Relaxed structures: I23 Bi12GeO20(100) on I-42m Zr3GeO8(001)

1 cell of Bi12GeO20(100) on 4 of Zr3GeO8(001), with [010] along [100]; the film is strained by −0.9% and −0.9% in the plane and +0.8% along its normal. The learned potential PET-MAD placed the film on the substrate, for up to three pairs of terminations. DFT then relaxed up to 6 Å on each side of the interface, with the rest of the substrate held and the rest of the film rigid, and the same atoms of each slab alone.

The interface (48 Bi, 20 Ge, 208 O and 48 Zr atoms), relaxed in r2SCAN+rVV10:
324
Lattice="10.0177 0 0 0 10.0177 0 0 0 56" pbc="T T F"
O 1.334 1.342 7.388
O 6.343 1.342 7.388
O 3.663 3.671 7.386
O 8.671 3.671 7.386
O 1.334 6.351 7.388
O 6.343 6.351 7.388
O 3.663 8.68 7.386
O 8.671 8.68 7.386
Ge 2.499 2.505 8.093
Ge 7.508 2.505 8.093
Ge 2.499 7.514 8.093
Ge 7.508 7.514 8.093
Zr 5.003 0.002 8.323
Zr 10.012 0.002 8.323
Zr 5.003 5.011 8.323
Zr 10.012 5.011 8.323
O 3.58 1.425 9.054
O 8.589 1.425 9.054
O 1.418 3.585 9.055
O 6.427 3.585 9.055
O 3.58 6.434 9.054
O 8.589 6.434 9.054
O 1.418 8.594 9.055
O 6.427 8.594 9.055
O 0.961 0.966 9.99
O 5.97 0.966 9.99
O 4.038 4.044 9.988
O 9.047 4.044 9.988
O 0.961 5.975 9.99
O 5.97 5.975 9.99
O 4.038 9.053 9.988
O 9.047 9.053 9.988
Zr 2.501 0.003 10.879
Zr 7.51 0.003 10.879
Zr 5.007 2.507 10.879
Zr 10.016 2.507 10.879
Zr 2.501 5.012 10.879
Zr 7.51 5.012 10.879
Zr 5.007 7.516 10.879
Zr 10.016 7.516 10.879
O 3.478 1.532 11.81
O 8.487 1.532 11.81
O 1.53 3.48 11.808
O 6.539 3.48 11.808
O 3.478 6.541 11.81
O 8.487 6.541 11.81
O 1.53 8.489 11.808
O 6.539 8.489 11.808
O 1.069 1.069 12.572
O 6.078 1.069 12.572
O 3.94 3.94 12.572
O 8.949 3.94 12.572
O 1.069 6.078 12.572
O 6.078 6.078 12.572
O 3.94 8.949 12.572
O 8.949 8.949 12.572
Ge 0 0 13.509
Ge 5.009 0 13.509
Zr 2.504 2.504 13.509
Zr 7.513 2.504 13.509
Ge 0 5.009 13.509
Ge 5.009 5.009 13.509
Zr 2.504 7.513 13.509
Zr 7.513 7.513 13.509
O 3.94 1.069 14.446
O 8.949 1.069 14.446
O 1.069 3.94 14.446
O 6.078 3.94 14.446
O 3.94 6.078 14.446
O 8.949 6.078 14.446
O 1.069 8.949 14.446
O 6.078 8.949 14.446
O 1.519 1.519 15.171
O 6.528 1.519 15.171
O 3.49 3.49 15.171
O 8.499 3.49 15.171
O 1.519 6.528 15.171
O 6.528 6.528 15.171
O 3.49 8.499 15.171
O 8.499 8.499 15.171
Zr 2.504 0 16.122
Zr 7.513 0 16.122
Zr 0 2.504 16.122
Zr 5.009 2.504 16.122
Zr 2.504 5.009 16.122
Zr 7.513 5.009 16.122
Zr 0 7.513 16.122
Zr 5.009 7.513 16.122
O 4.023 0.986 17.074
O 9.032 0.986 17.074
O 0.986 4.023 17.074
O 5.994 4.023 17.074
O 4.023 5.994 17.074
O 9.032 5.994 17.074
O 0.986 9.032 17.074
O 5.994 9.032 17.074
O 1.435 1.435 17.799
O 6.444 1.435 17.799
O 3.573 3.573 17.799
O 8.582 3.573 17.799
O 1.435 6.444 17.799
O 6.444 6.444 17.799
O 3.573 8.582 17.799
O 8.582 8.582 17.799
Zr 0 0 18.736
Zr 5.009 0 18.736
Ge 2.504 2.504 18.736
Ge 7.513 2.504 18.736
Zr 0 5.009 18.736
Zr 5.009 5.009 18.736
Ge 2.504 7.513 18.736
Ge 7.513 7.513 18.736
O 3.573 1.435 19.673
O 8.582 1.435 19.673
O 1.435 3.573 19.673
O 6.444 3.573 19.673
O 3.573 6.444 19.673
O 8.582 6.444 19.673
O 1.435 8.582 19.673
O 6.444 8.582 19.673
O 0.986 0.986 20.398
O 5.994 0.986 20.398
O 4.023 4.023 20.398
O 9.032 4.023 20.398
O 0.986 5.994 20.398
O 5.994 5.994 20.398
O 4.023 9.032 20.398
O 9.032 9.032 20.398
Zr 2.504 0 21.349
Zr 7.513 0 21.349
Zr 0 2.504 21.349
Zr 5.009 2.504 21.349
Zr 2.504 5.009 21.349
Zr 7.513 5.009 21.349
Zr 0 7.513 21.349
Zr 5.009 7.513 21.349
O 3.485 1.504 22.292
O 8.468 1.55 22.286
O 1.525 3.476 22.302
O 6.513 3.542 22.329
O 3.503 6.494 22.322
O 8.474 6.537 22.297
O 1.541 8.478 22.294
O 6.544 8.493 22.263
O 1.064 1.056 23.043
O 6.028 1.162 23.014
O 3.959 3.905 22.998
O 8.954 3.948 23.049
O 1.06 6.069 23.034
O 3.98 8.891 22.989
O 8.958 8.937 23.032
O 6.037 6.136 23.099
Ge 4.991 0.014 23.886
Zr 2.494 2.447 23.976
Zr 7.509 2.575 23.976
Ge 0.009 5.008 23.983
Ge 4.968 5.006 23.96
Zr 2.546 7.472 23.991
Zr 7.465 7.533 23.976
Ge 0.018 9.992 23.967
O 6.246 9.126 24.724
O 3.808 0.91 24.831
O 8.934 1.087 24.825
O 1.071 3.913 24.906
O 3.852 5.954 24.943
O 8.891 6.062 24.881
O 1.128 8.933 24.874
O 6.118 4.09 24.96
O 3.559 3.425 25.484
O 1.452 6.462 25.613
O 3.637 8.413 25.614
O 8.547 8.497 25.606
O 6.482 1.685 25.662
O 8.556 3.539 25.701
O 1.491 1.458 25.802
O 6.418 6.682 25.898
Zr 7.479 0.069 26.266
Zr 2.535 4.888 26.485
Zr 0.046 7.538 26.497
Zr 2.708 9.935 26.525
Zr 7.589 5.17 26.551
Zr 10.002 2.522 26.659
Zr 5.052 2.84 26.694
Zr 4.877 7.541 27.103
O 6.179 9.172 27.428
O 8.882 0.956 27.491
O 3.992 1.32 27.497
O 1.345 3.682 27.529
O 1.046 8.908 27.526
O 8.923 6.281 27.623
O 6.552 3.918 27.684
O 3.179 6.463 27.705
O 3.926 4.062 27.939
O 3.624 8.898 28.201
O 9.264 3.196 28.904
O 5.792 6.968 28.964
Bi 7.506 2.045 29.282
Bi 7.468 8.353 29.288
Bi 0.644 0.318 29.5
Bi 2.794 3.583 29.641
O 1.29 5.376 29.623
Bi 4.204 0.403 29.68
Bi 2.554 7.111 29.72
O 6.131 9.797 30.165
O 8.751 0.501 30.281
O 0.546 8.413 30.33
O 4.877 2.566 30.392
Bi 9.405 4.876 30.359
O 3.681 5.318 30.505
Bi 5.742 5.401 30.754
O 7.591 3.001 31.193
O 7.68 7.541 31.238
O 1.554 1.109 31.43
O 3.639 9.174 31.612
O 0.263 3.828 31.986
Bi 5.835 2.182 32.339
O 5.185 6.703 32.349
Bi 9.446 8.447 32.302
Ge 2.603 0.239 32.56
O 0.228 6.587 32.593
Bi 9.431 2.037 32.674
O 5.144 4.082 32.676
Bi 5.912 8.63 32.665
O 3.629 1.359 33.45
O 1.585 9.326 33.635
O 7.802 2.937 33.865
O 7.58 7.8 33.893
Bi 2.544 3.583 34.27
Bi 5.942 5.237 34.334
Bi 9.441 5.54 34.334
Bi 2.817 7.189 34.27
O 0.715 2.334 34.477
O 4.643 8.441 34.471
O 9.028 0.242 35.016
O 6.35 0.511 35.012
O 1.341 5.262 35.086
O 4.022 5.51 35.084
O 5.73 3.429 35.594
O 9.649 7.345 35.595
Bi 4.42 0.213 35.758
Bi 0.941 0.541 35.759
Bi 7.536 2.19 35.799
Bi 7.839 8.583 35.798
O 2.811 2.844 36.215
O 2.552 7.93 36.215
O 8.746 4.426 36.555
O 6.632 6.34 36.553
Bi 4.475 3.639 37.432
Bi 0.889 7.135 37.433
O 0.148 1.716 37.455
O 5.214 9.059 37.456
Ge 7.69 5.385 37.596
O 5.218 1.715 37.714
Bi 0.868 3.65 37.735
Bi 4.494 7.124 37.738
O 0.15 9.059 37.714
O 6.722 4.336 38.634
O 8.656 6.437 38.631
O 2.575 2.866 38.941
O 2.783 7.904 38.941
Bi 0.933 0.228 39.43
Bi 4.433 0.532 39.43
Bi 7.826 2.18 39.366
Bi 7.553 8.591 39.366
O 9.652 3.432 39.567
O 5.723 7.343 39.573
O 4.02 5.251 40.112
O 1.341 5.52 40.108
O 6.35 0.254 40.182
O 9.031 0.501 40.18
O 4.64 2.336 40.691
O 0.721 8.437 40.69
Bi 2.83 3.575 40.894
Bi 9.429 5.221 40.854
Bi 5.949 5.55 40.855
Bi 2.527 7.199 40.895
O 7.561 2.921 41.311
O 7.819 7.852 41.311
O 1.623 1.331 41.65
O 3.737 9.435 41.651
Bi 5.898 2.126 42.529
Bi 9.484 8.647 42.528
O 0.205 4.05 42.552
O 5.157 6.724 42.55
Ge 2.681 0.376 42.692
Bi 9.503 2.115 42.834
O 5.159 4.05 42.81
O 0.209 6.724 42.81
Bi 5.877 8.659 42.831
O 3.659 1.475 43.677
O 1.702 9.3 43.681
O 7.837 2.94 44.086
O 7.544 7.833 44.084
Bi 2.609 3.431 44.439
Bi 2.757 7.342 44.436
O 0.919 2.174 44.457
Bi 6.017 5.223 44.497
Bi 9.369 5.552 44.498
O 4.445 8.601 44.455
O 9.011 0.301 45.156
O 6.369 0.452 45.158
O 1.161 4.902 45.43
O 4.204 5.868 45.424
O 5.658 3.481 45.785
O 9.726 7.294 45.783
Bi 7.595 2.11 46.044
Bi 7.783 8.665 46.042
Bi 4.484 0.268 46.09
Bi 0.88 0.481 46.085
O 2.752 2.942 46.498
O 2.617 7.832 46.494
O 8.78 4.479 46.678
O 6.6 6.293 46.678
O 10.006 2.059 47.176
O 5.371 8.709 47.185
Bi 0.878 3.878 47.367
Bi 4.483 6.889 47.365
O 5.475 1.507 47.686
O 9.903 9.266 47.683
Bi 4.838 3.425 47.767
Ge 7.691 5.387 47.76
Bi 0.523 7.348 47.767
O 6.694 4.248 48.603
O 8.69 6.523 48.604

The strained slab of I23 Bi12GeO20(100) alone (48 Bi, 4 Ge and 80 O atoms), relaxed in r2SCAN+rVV10:
132
Lattice="10.0177 0 0 0 10.0177 0 0 0 33.6" pbc="T T F"
Bi 0.854 9.336 6.824
O 2.147 0.949 7.13
O 2.708 8.173 7.141
Bi 8.026 2.033 7.35
Bi 7.419 8.554 7.534
Bi 4.245 9.844 7.599
O 9.116 0.316 7.803
O 9.833 3.124 7.886
O 1.107 5.556 7.944
O 6.525 0.35 8.046
O 5.452 7.827 8.035
Bi 2.298 2.851 8.167
O 3.746 5.236 8.257
O 4.326 2.047 8.611
O 0.583 8.372 8.671
Bi 9.375 4.995 8.84
Bi 5.618 5.631 8.893
Bi 2.407 6.915 8.851
O 7.47 2.895 9.169
O 7.797 7.841 9.428
O 3.656 9.477 9.637
O 1.704 1.727 9.911
Bi 5.719 2.129 10.274
Bi 9.536 8.643 10.519
O 0.143 4.078 10.589
Ge 2.699 0.498 10.71
O 5.211 4.111 10.682
O 5.106 6.716 10.657
O 0.214 6.725 10.832
Bi 9.444 2.119 10.898
Bi 5.918 8.643 10.869
O 1.659 9.46 11.639
O 3.762 1.39 11.779
O 7.829 2.946 12.064
O 7.533 7.838 12.068
Bi 2.534 3.589 12.454
Bi 5.931 5.244 12.519
Bi 9.431 5.547 12.519
Bi 2.807 7.195 12.454
O 0.704 2.341 12.661
O 4.632 8.448 12.656
O 9.018 0.249 13.201
O 6.339 0.517 13.197
O 1.331 5.269 13.271
O 4.012 5.516 13.269
O 5.719 3.435 13.778
O 9.638 7.352 13.78
Bi 4.409 0.219 13.942
Bi 0.93 0.548 13.944
Bi 7.526 2.197 13.983
Bi 7.829 8.59 13.983
O 2.8 2.85 14.4
O 2.542 7.936 14.4
O 8.736 4.432 14.74
O 6.621 6.347 14.738
O 0.137 1.722 15.639
Bi 4.465 3.645 15.617
Bi 0.878 7.141 15.618
O 5.204 9.065 15.641
Ge 7.679 5.391 15.781
O 5.208 1.721 15.898
Bi 0.858 3.656 15.919
Bi 4.484 7.13 15.923
O 0.14 9.066 15.898
O 6.712 4.343 16.819
O 8.646 6.444 16.816
O 2.565 2.873 17.125
O 2.773 7.911 17.126
Bi 0.922 0.235 17.615
Bi 4.422 0.538 17.615
Bi 7.815 2.187 17.55
Bi 7.543 8.598 17.55
O 9.641 3.439 17.752
O 5.713 7.35 17.757
O 4.009 5.257 18.297
O 1.33 5.526 18.293
O 6.339 0.26 18.367
O 9.021 0.507 18.365
O 4.629 2.343 18.876
O 0.71 8.444 18.874
Bi 9.418 5.228 19.038
Bi 5.939 5.556 19.04
Bi 2.82 3.581 19.079
Bi 2.517 7.205 19.08
O 7.55 2.927 19.496
O 7.809 7.859 19.496
O 1.612 1.338 19.834
O 3.727 9.441 19.836
Bi 5.887 2.132 20.714
O 0.195 4.056 20.737
O 5.146 6.731 20.735
Bi 9.473 8.654 20.713
Ge 2.671 0.383 20.877
Bi 9.493 2.121 21.019
O 5.148 4.057 20.994
O 0.199 6.73 20.994
Bi 5.867 8.665 21.015
O 3.649 1.481 21.861
O 1.692 9.306 21.865
O 7.826 2.946 22.271
O 7.533 7.84 22.269
O 0.908 2.18 22.642
Bi 2.598 3.437 22.624
Bi 2.746 7.349 22.621
O 4.434 8.607 22.64
Bi 6.007 5.229 22.682
Bi 9.358 5.558 22.682
O 9 0.308 23.341
O 6.359 0.459 23.343
O 1.151 4.908 23.615
O 4.193 5.875 23.609
O 5.648 3.487 23.969
O 9.715 7.3 23.968
Bi 7.585 2.116 24.228
Bi 7.773 8.671 24.227
Bi 4.474 0.275 24.274
Bi 0.869 0.487 24.27
O 2.741 2.948 24.682
O 2.606 7.838 24.679
O 8.77 4.485 24.863
O 6.59 6.3 24.862
O 9.995 2.065 25.36
O 5.361 8.716 25.37
Bi 0.867 3.884 25.552
Bi 4.472 6.895 25.55
O 5.464 1.514 25.87
Ge 7.68 5.393 25.945
O 9.893 9.272 25.867
Bi 4.828 3.432 25.951
Bi 0.512 7.355 25.951
O 6.683 4.254 26.788
O 8.68 6.529 26.788
